Relaxed structures from a DFT study of these cases, among others:
- a bilayer of H-WSTe (Te-W-S from the bottom) on MoSe2 in AbA BcB stacking; sites lettered from the bottom, anions in capitals, strained to a common lattice
- a bilayer of H-WSTe (Te-W-S from the bottom) on MoSe2 in AbA CaC stacking; sites lettered from the bottom, anions in capitals, strained to a common lattice
- a bilayer of H-WSTe (Te-W-S from the bottom) on MoSe2 midway between AbA BcB and AbA CaC stacking; sites lettered from the bottom, anions in capitals, strained to a common lattice
- a bilayer of H-WSTe (Te-W-S from the bottom) on MoSe2 in AbA AbA stacking; sites lettered from the bottom, anions in capitals, strained to a common lattice
- a bilayer of H-WSTe (Te-W-S from the bottom) on MoSe2 sliding from AbA BcB to AbA CaC stacking; sites lettered from the bottom, anions in capitals, strained to a common lattice
- a bilayer of H-WSTe (Te-W-S from the bottom) on MoSe2 with its upper layer shifted 1/6 of the cell's long diagonal from AbA AbA stacking; sites lettered from the bottom, anions in capitals, strained to a common lattice
- a bilayer of H-WSTe (Te-W-S from the bottom) on MoSe2 with its upper layer shifted 5/12 of the cell's long diagonal from AbA AbA stacking; sites lettered from the bottom, anions in capitals, strained to a common lattice
- a bilayer of H-WSTe (Te-W-S from the bottom) on MoSe2 with its upper layer shifted 7/12 of the cell's long diagonal from AbA AbA stacking; sites lettered from the bottom, anions in capitals, strained to a common lattice

They can include metastable forms, forms that only their symmetry keeps from distorting, and reference structures, such as a clean host or a free molecule. Many lattices were held, and may come from another functional.

A free-standing sheet (1 Mo, 1 S, 2 Se, 1 Te and 1 W atoms), relaxed in r2SCAN+rVV10:
6
Lattice="2.8804 -1.663 0 2.8804 1.663 0 0 0 24" pbc="T T F"
Se 0 0 6.632
Mo 1.92 0 8.284
Se 0 0 9.938
Te 0 0 13.976
W 1.92 0 15.883
S 0 0 17.368

A free-standing sheet (1 Mo, 1 S, 2 Se, 1 Te and 1 W atoms), relaxed in r2SCAN+rVV10 with the layers' lateral shift held:
6
Lattice="2.8804 -1.663 0 2.8804 1.663 0 0 0 24" pbc="T T F"
Se 0.003 0 6.748
Mo 1.921 0 8.4
Se 5.758 0 10.054
Te 0.963 0 13.859
W 2.88 0 15.766
S 0.957 0 17.252

A free-standing sheet (1 Mo, 1 S, 2 Se, 1 Te and 1 W atoms), relaxed in r2SCAN+rVV10:
6
Lattice="2.8804 -1.663 0 2.8804 1.663 0 0 0 24" pbc="T T F"
Se 0 0 6.896
Mo 1.92 0 8.549
Se 0 0 10.203
Te 1.92 0 13.711
W 3.84 0 15.617
S 1.92 0 17.104

A free-standing sheet (1 Mo, 1 S, 2 Se, 1 Te and 1 W atoms), relaxed in r2SCAN+rVV10 with the layers' lateral shift held:
6
Lattice="2.8804 -1.663 0 2.8804 1.663 0 0 0 24" pbc="T T F"
Se 5.76 0 6.874
Mo 1.92 0 8.526
Se 0.001 0 10.181
Te 2.399 0 13.733
W 4.321 0 15.64
S 2.401 0 17.126

A free-standing sheet (1 Mo, 1 S, 2 Se, 1 Te and 1 W atoms), relaxed in r2SCAN+rVV10 with the layers' lateral shift held:
6
Lattice="2.8804 -1.663 0 2.8804 1.663 0 0 0 24" pbc="T T F"
Se 0 0 6.861
Mo 1.92 0 8.514
Se 0 0 10.168
Te 2.88 0 13.746
W 4.801 0 15.653
S 2.88 0 17.139

A free-standing sheet (1 Mo, 1 S, 2 Se, 1 Te and 1 W atoms), relaxed in r2SCAN+rVV10 with the layers' lateral shift held:
6
Lattice="2.8804 -1.663 0 2.8804 1.663 0 0 0 24" pbc="T T F"
Se 0.001 0 6.893
Mo 1.92 0 8.546
Se 5.76 0 10.199
Te 3.362 0 13.714
W 5.281 0 15.621
S 3.359 0 17.107

A free-standing sheet (1 Mo, 1 S, 2 Se, 1 Te and 1 W atoms), relaxed in r2SCAN+rVV10:
6
Lattice="2.8804 -1.663 0 2.8804 1.663 0 0 0 24" pbc="T T F"
Se 0 0 6.926
Mo 1.92 0 8.579
Se 0 0 10.233
Te 3.84 0 13.681
W 0 0 15.588
S 3.84 0 17.074

A free-standing sheet (1 Mo, 1 S, 2 Se, 1 Te and 1 W atoms), relaxed in r2SCAN+rVV10 with the layers' lateral shift held:
6
Lattice="2.8804 -1.663 0 2.8804 1.663 0 0 0 24" pbc="T T F"
Se 5.758 0 6.753
Mo 1.92 0 8.406
Se 0.003 0 10.06
Te 4.797 0 13.854
W 0.961 0 15.761
S 4.803 0 17.247

A free-standing sheet (1 Mo, 1 S, 2 Se, 1 Te and 1 W atoms), relaxed in rev-vdW-DF2:
6
Lattice="2.8753 -1.6601 0 2.8753 1.6601 0 0 0 24" pbc="T T F"
Se 0 0 6.642
Mo 1.917 0 8.312
Se 0 0 9.983
Te 0 0 13.93
W 1.917 0 15.859
S 0 0 17.358

A free-standing sheet (1 Mo, 1 S, 2 Se, 1 Te and 1 W atoms), relaxed in rev-vdW-DF2 with the layers' lateral shift held:
6
Lattice="2.8753 -1.6601 0 2.8753 1.6601 0 0 0 24" pbc="T T F"
Se 0.003 0 6.757
Mo 1.917 0 8.426
Se 5.747 0 10.097
Te 0.962 0 13.816
W 2.875 0 15.744
S 0.956 0 17.243

A free-standing sheet (1 Mo, 1 S, 2 Se, 1 Te and 1 W atoms), relaxed in rev-vdW-DF2:
6
Lattice="2.8753 -1.6601 0 2.8753 1.6601 0 0 0 24" pbc="T T F"
Se 0 0 6.92
Mo 1.917 0 8.589
Se 0 0 10.262
Te 1.917 0 13.653
W 3.834 0 15.58
S 1.917 0 17.08

A free-standing sheet (1 Mo, 1 S, 2 Se, 1 Te and 1 W atoms), relaxed in rev-vdW-DF2 with the layers' lateral shift held:
6
Lattice="2.8753 -1.6601 0 2.8753 1.6601 0 0 0 24" pbc="T T F"
Se 5.749 0 6.893
Mo 1.917 0 8.561
Se 0.002 0 10.233
Te 2.395 0 13.681
W 4.313 0 15.608
S 2.397 0 17.107

A free-standing sheet (1 Mo, 1 S, 2 Se, 1 Te and 1 W atoms), relaxed in rev-vdW-DF2 with the layers' lateral shift held:
6
Lattice="2.8753 -1.6601 0 2.8753 1.6601 0 0 0 24" pbc="T T F"
Se 0 0 6.878
Mo 1.917 0 8.547
Se 0 0 10.219
Te 2.876 0 13.695
W 4.792 0 15.623
S 2.875 0 17.122

A free-standing sheet (1 Mo, 1 S, 2 Se, 1 Te and 1 W atoms), relaxed in rev-vdW-DF2 with the layers' lateral shift held:
6
Lattice="2.8753 -1.6601 0 2.8753 1.6601 0 0 0 24" pbc="T T F"
Se 0.001 0 6.913
Mo 1.917 0 8.583
Se 5.749 0 10.254
Te 3.356 0 13.659
W 5.271 0 15.588
S 3.353 0 17.087

A free-standing sheet (1 Mo, 1 S, 2 Se, 1 Te and 1 W atoms), relaxed in rev-vdW-DF2:
6
Lattice="2.8753 -1.6601 0 2.8753 1.6601 0 0 0 24" pbc="T T F"
Se 0 0 6.953
Mo 1.917 0 8.622
Se 0 0 10.293
Te 3.834 0 13.619
W 0 0 15.548
S 3.834 0 17.047

A free-standing sheet (1 Mo, 1 S, 2 Se, 1 Te and 1 W atoms), relaxed in rev-vdW-DF2 with the layers' lateral shift held:
6
Lattice="2.8753 -1.6601 0 2.8753 1.6601 0 0 0 24" pbc="T T F"
Se 5.748 0 6.762
Mo 1.917 0 8.431
Se 0.003 0 10.103
Te 4.789 0 13.81
W 0.959 0 15.739
S 4.795 0 17.238

A free-standing sheet (1 Mo, 1 S, 2 Se, 1 Te and 1 W atoms), relaxed in optB86b-vdW:
6
Lattice="2.8729 -1.6587 0 2.8729 1.6587 0 0 0 24" pbc="T T F"
Se 0 0 6.639
Mo 1.915 0 8.308
Se 0 0 9.98
Te 0 0 13.932
W 1.915 0 15.861
S 0 0 17.361

A free-standing sheet (1 Mo, 1 S, 2 Se, 1 Te and 1 W atoms), relaxed in optB86b-vdW with the layers' lateral shift held:
6
Lattice="2.8729 -1.6587 0 2.8729 1.6587 0 0 0 24" pbc="T T F"
Se 0.003 0 6.752
Mo 1.915 0 8.421
Se 5.743 0 10.093
Te 0.961 0 13.819
W 2.872 0 15.748
S 0.955 0 17.248

A free-standing sheet (1 Mo, 1 S, 2 Se, 1 Te and 1 W atoms), relaxed in optB86b-vdW:
6
Lattice="2.8729 -1.6587 0 2.8729 1.6587 0 0 0 24" pbc="T T F"
Se 0 0 6.913
Mo 1.915 0 8.582
Se 0 0 10.255
Te 1.915 0 13.659
W 3.83 0 15.587
S 1.915 0 17.087

A free-standing sheet (1 Mo, 1 S, 2 Se, 1 Te and 1 W atoms), relaxed in optB86b-vdW with the layers' lateral shift held:
6
Lattice="2.8729 -1.6587 0 2.8729 1.6587 0 0 0 24" pbc="T T F"
Se 5.744 0 6.887
Mo 1.915 0 8.556
Se 0.002 0 10.229
Te 2.393 0 13.685
W 4.31 0 15.613
S 2.395 0 17.113

A free-standing sheet (1 Mo, 1 S, 2 Se, 1 Te and 1 W atoms), relaxed in optB86b-vdW with the layers' lateral shift held:
6
Lattice="2.8729 -1.6587 0 2.8729 1.6587 0 0 0 24" pbc="T T F"
Se 0 0 6.872
Mo 1.915 0 8.542
Se 0 0 10.214
Te 2.873 0 13.699
W 4.788 0 15.627
S 2.873 0 17.128

A free-standing sheet (1 Mo, 1 S, 2 Se, 1 Te and 1 W atoms), relaxed in optB86b-vdW with the layers' lateral shift held:
6
Lattice="2.8729 -1.6587 0 2.8729 1.6587 0 0 0 24" pbc="T T F"
Se 0.001 0 6.907
Mo 1.915 0 8.577
Se 5.745 0 10.249
Te 3.353 0 13.664
W 5.267 0 15.593
S 3.35 0 17.093

A free-standing sheet (1 Mo, 1 S, 2 Se, 1 Te and 1 W atoms), relaxed in optB86b-vdW:
6
Lattice="2.8729 -1.6587 0 2.8729 1.6587 0 0 0 24" pbc="T T F"
Se 0 0 6.947
Mo 1.915 0 8.617
Se 0 0 10.288
Te 3.83 0 13.624
W 0 0 15.553
S 3.83 0 17.053

A free-standing sheet (1 Mo, 1 S, 2 Se, 1 Te and 1 W atoms), relaxed in optB86b-vdW with the layers' lateral shift held:
6
Lattice="2.8729 -1.6587 0 2.8729 1.6587 0 0 0 24" pbc="T T F"
Se 5.743 0 6.757
Mo 1.915 0 8.427
Se 0.003 0 10.099
Te 4.785 0 13.814
W 0.958 0 15.743
S 4.791 0 17.243

A free-standing sheet (1 Mo, 1 S, 2 Se, 1 Te and 1 W atoms), relaxed in LDA:
6
Lattice="2.8336 -1.636 0 2.8336 1.636 0 0 0 24" pbc="T T F"
Se 0 0 6.663
Mo 1.889 0 8.315
Se 0 0 9.968
Te 0 0 13.937
W 1.889 0 15.852
S 0 0 17.337

A free-standing sheet (1 Mo, 1 S, 2 Se, 1 Te and 1 W atoms), relaxed in LDA with the layers' lateral shift held:
6
Lattice="2.8336 -1.636 0 2.8336 1.636 0 0 0 24" pbc="T T F"
Se 0.002 0 6.8
Mo 1.889 0 8.451
Se 5.665 0 10.105
Te 0.947 0 13.8
W 2.833 0 15.716
S 0.942 0 17.2

A free-standing sheet (1 Mo, 1 S, 2 Se, 1 Te and 1 W atoms), relaxed in LDA:
6
Lattice="2.8336 -1.636 0 2.8336 1.636 0 0 0 24" pbc="T T F"
Se 0 0 6.994
Mo 1.889 0 8.645
Se 0 0 10.301
Te 1.889 0 13.606
W 3.778 0 15.52
S 1.889 0 17.006

A free-standing sheet (1 Mo, 1 S, 2 Se, 1 Te and 1 W atoms), relaxed in LDA with the layers' lateral shift held:
6
Lattice="2.8336 -1.636 0 2.8336 1.636 0 0 0 24" pbc="T T F"
Se 5.666 0 6.961
Mo 1.889 0 8.612
Se 0.002 0 10.268
Te 2.36 0 13.638
W 4.251 0 15.554
S 2.362 0 17.039

A free-standing sheet (1 Mo, 1 S, 2 Se, 1 Te and 1 W atoms), relaxed in LDA with the layers' lateral shift held:
6
Lattice="2.8336 -1.636 0 2.8336 1.636 0 0 0 24" pbc="T T F"
Se 0 0 6.945
Mo 1.889 0 8.596
Se 0.001 0 10.251
Te 2.834 0 13.655
W 4.723 0 15.571
S 2.833 0 17.055

A free-standing sheet (1 Mo, 1 S, 2 Se, 1 Te and 1 W atoms), relaxed in LDA with the layers' lateral shift held:
6
Lattice="2.8336 -1.636 0 2.8336 1.636 0 0 0 24" pbc="T T F"
Se 0.001 0 6.989
Mo 1.889 0 8.641
Se 5.666 0 10.296
Te 3.308 0 13.609
W 5.195 0 15.526
S 3.304 0 17.01

A free-standing sheet (1 Mo, 1 S, 2 Se, 1 Te and 1 W atoms), relaxed in LDA:
6
Lattice="2.8336 -1.636 0 2.8336 1.636 0 0 0 24" pbc="T T F"
Se 0 0 7.038
Mo 1.889 0 8.69
Se 0 0 10.344
Te 3.778 0 13.561
W 0 0 15.478
S 3.778 0 16.962

A free-standing sheet (1 Mo, 1 S, 2 Se, 1 Te and 1 W atoms), relaxed in LDA with the layers' lateral shift held:
6
Lattice="2.8336 -1.636 0 2.8336 1.636 0 0 0 24" pbc="T T F"
Se 5.665 0 6.806
Mo 1.889 0 8.458
Se 0.002 0 10.111
Te 4.72 0 13.794
W 0.945 0 15.71
S 4.725 0 17.194

A free-standing sheet (1 Mo, 1 S, 2 Se, 1 Te and 1 W atoms), relaxed in r2SCAN+rVV10 with the layers' lateral shift held:
6
Lattice="2.8804 -1.663 0 2.8804 1.663 0 0 0 24" pbc="T T F"
Se 2.88 1.66 6.813
Mo 1.92 0 8.466
Se 2.88 -1.66 10.12
Te 2.88 0.412 13.794
W 4.801 0.416 15.701
S 2.88 0.419 17.187
